Relaxed structures: R-3m AgScO2(01-12) on F-43m CdTe(110)

3 cells of AgScO2(01-12) on 2 of CdTe(110), with [01-1-1] along [001]; the film is strained by +1.0% and −3.8% in the plane and +0.8% along its normal. The learned potential PET-MAD placed the film on the substrate, for up to three pairs of terminations. DFT then relaxed up to 6 Å on each side of the interface, with the rest of the substrate held and the rest of the film rigid, and the same atoms of each slab alone.

The interface (21 Ag, 20 Cd, 42 O, 21 Sc and 20 Te atoms), relaxed in r2SCAN+rVV10:
124
Lattice="0 6.5269 0 -9.2304 0 0 0 0 53.76" pbc="T T F"
Te -4.618 5.041 6.912
Te -0.002 5.041 6.912
Cd -6.927 3.733 7.718
Cd -2.311 3.733 7.718
Cd -4.616 6.459 9.332
Cd -0.001 6.459 9.332
Te -6.926 1.579 9.46
Te -2.31 1.579 9.46
Cd -6.923 3.264 11.723
Cd -2.308 3.264 11.723
Te -4.615 4.895 11.723
Te 0 4.895 11.723
Cd -4.615 0 14.03
Cd 0 0 14.03
Te -6.923 1.632 14.03
Te -2.308 1.632 14.03
Cd -6.923 3.264 16.338
Cd -2.308 3.264 16.338
Te -4.615 4.895 16.338
Te 0 4.895 16.338
Cd -4.615 0 18.645
Cd 0 0 18.645
Te -6.923 1.632 18.645
Te -2.308 1.632 18.645
Cd -6.923 3.264 20.953
Cd -2.308 3.264 20.953
Te -4.615 4.895 20.953
Te 0 4.895 20.953
Cd -4.615 0 23.261
Cd 0 0 23.261
Te -6.923 1.632 23.261
Te -2.308 1.632 23.261
Cd -6.879 3.263 25.545
Cd -2.368 3.262 25.546
Te -0.008 4.822 25.495
Te -4.623 4.952 25.643
Cd -0.013 6.518 27.681
Te -7.001 1.742 27.89
Te -2.253 1.744 27.893
Cd -4.627 6.488 28.03
O -0.027 5.211 29.631
O -6.131 5.206 29.7
O -3.157 5.207 29.696
Sc -7.691 4.042 30.306
Sc -1.594 4.043 30.305
Ag -0.028 0.671 30.522
Sc -4.644 4.077 30.477
Ag -6.185 0.655 30.575
Ag -3.099 0.657 30.576
O -0.028 2.757 30.933
O -6.16 2.752 31.025
O -3.126 2.754 31.023
O -7.724 4.513 32.358
O -1.563 4.513 32.357
O -4.643 4.527 32.464
Sc -6.194 3.223 33.029
Sc -3.092 3.223 33.029
Sc -0.028 3.228 32.978
Ag -7.729 6.484 33.039
Ag -1.558 6.484 33.039
Ag -4.643 6.507 33.073
O -7.732 1.957 33.632
O -4.643 1.968 33.647
O -1.555 1.956 33.632
O -6.182 3.722 35.087
O -3.105 3.722 35.087
O -0.028 3.722 35.087
Sc -7.72 2.443 35.692
Sc -4.643 2.443 35.692
Sc -1.566 2.443 35.692
Ag -6.182 5.707 35.693
Ag -3.105 5.707 35.693
Ag -0.028 5.707 35.693
O -6.182 1.165 36.297
O -3.105 1.165 36.297
O -0.028 1.165 36.297
O -7.72 2.922 37.764
O -4.643 2.922 37.764
O -1.566 2.922 37.764
Sc -6.182 1.643 38.369
Sc -3.105 1.643 38.369
Sc -0.028 1.643 38.369
Ag -7.72 4.907 38.37
Ag -4.644 4.907 38.37
Ag -1.567 4.907 38.37
O -7.72 0.365 38.974
O -4.643 0.365 38.974
O -1.567 0.365 38.974
O -6.182 2.122 40.441
O -3.105 2.122 40.441
O -0.028 2.122 40.441
Sc -7.72 0.843 41.046
Sc -4.643 0.843 41.046
Sc -1.566 0.843 41.046
Ag -6.182 4.106 41.047
Ag -3.105 4.106 41.047
Ag -0.028 4.106 41.047
O -6.182 6.092 41.651
O -3.105 6.092 41.651
O -0.028 6.092 41.651
O -7.719 1.288 43.105
O -4.642 1.288 43.105
O -1.565 1.288 43.105
Ag -7.72 3.275 43.648
Ag -4.643 3.275 43.648
Ag -1.566 3.275 43.648
Sc -6.182 0.051 43.728
Sc -3.105 0.051 43.728
Sc -0.028 0.051 43.728
O -7.72 5.258 44.234
O -4.643 5.258 44.234
O -1.566 5.258 44.234
O -6.181 0.365 45.829
O -3.104 0.365 45.829
O -0.028 0.365 45.829
Ag -6.182 2.399 46.289
Ag -3.105 2.399 46.289
Ag -0.029 2.399 46.289
Sc -7.72 5.472 46.257
Sc -4.643 5.472 46.257
Sc -1.566 5.472 46.257
O -6.183 4.377 46.876
O -3.107 4.377 46.876
O -0.03 4.377 46.876

The strained slab of R-3m AgScO2(01-12) alone (21 Ag, 42 O and 21 Sc atoms), relaxed in r2SCAN+rVV10:
84
Lattice="0 6.5269 0 -9.2304 0 0 0 0 30.24" pbc="T T F"
O -6.183 5.388 6.625
O -3.107 5.388 6.625
O -0.03 5.388 6.626
Ag -6.183 0.83 7.23
Ag -3.107 0.83 7.23
Ag -0.03 0.83 7.23
Sc -7.722 4.286 7.23
Sc -4.645 4.286 7.23
Sc -1.568 4.286 7.23
O -6.183 2.862 7.66
O -3.107 2.862 7.66
O -0.03 2.862 7.66
O -7.722 4.505 9.254
O -4.645 4.505 9.254
O -1.568 4.505 9.254
Sc -6.183 3.182 9.76
Sc -3.107 3.182 9.761
Sc -0.03 3.182 9.761
Ag -7.722 6.485 9.835
Ag -4.645 6.485 9.834
Ag -1.569 6.485 9.834
O -7.722 1.943 10.382
O -4.645 1.943 10.382
O -1.568 1.943 10.382
O -6.183 3.678 11.84
O -3.107 3.678 11.84
O -0.03 3.678 11.84
Sc -7.722 2.399 12.445
Sc -4.645 2.399 12.445
Sc -1.568 2.399 12.445
Ag -6.184 5.663 12.446
Ag -3.107 5.663 12.446
Ag -0.03 5.663 12.446
O -6.184 1.121 13.05
O -3.107 1.121 13.05
O -0.03 1.121 13.05
O -7.722 2.877 14.517
O -4.645 2.877 14.517
O -1.568 2.877 14.517
Sc -6.183 1.599 15.122
Sc -3.107 1.599 15.122
Sc -0.03 1.599 15.122
Ag -7.722 4.862 15.123
Ag -4.645 4.862 15.123
Ag -1.569 4.862 15.123
O -7.722 0.321 15.727
O -4.645 0.321 15.727
O -1.568 0.321 15.727
O -6.183 2.077 17.194
O -3.107 2.077 17.194
O -0.03 2.077 17.194
Sc -7.722 0.798 17.799
Sc -4.645 0.798 17.799
Sc -1.568 0.798 17.799
Ag -6.184 4.062 17.8
Ag -3.107 4.062 17.8
Ag -0.03 4.062 17.8
O -6.184 6.047 18.404
O -3.107 6.047 18.404
O -0.03 6.047 18.404
O -7.721 1.244 19.858
O -4.644 1.244 19.858
O -1.567 1.244 19.858
Ag -7.721 3.23 20.401
Ag -4.644 3.23 20.401
Ag -1.568 3.23 20.401
Sc -6.184 0.007 20.481
Sc -3.107 0.007 20.481
Sc -0.03 0.007 20.481
O -7.722 5.213 20.987
O -4.645 5.213 20.987
O -1.568 5.213 20.987
O -6.183 0.321 22.582
O -3.106 0.321 22.582
O -0.029 0.321 22.582
Ag -6.184 2.354 23.042
Ag -3.107 2.354 23.042
Ag -0.03 2.354 23.042
Sc -7.722 5.427 23.01
Sc -4.645 5.427 23.01
Sc -1.568 5.427 23.01
O -6.185 4.332 23.629
O -3.108 4.332 23.629
O -0.032 4.332 23.629
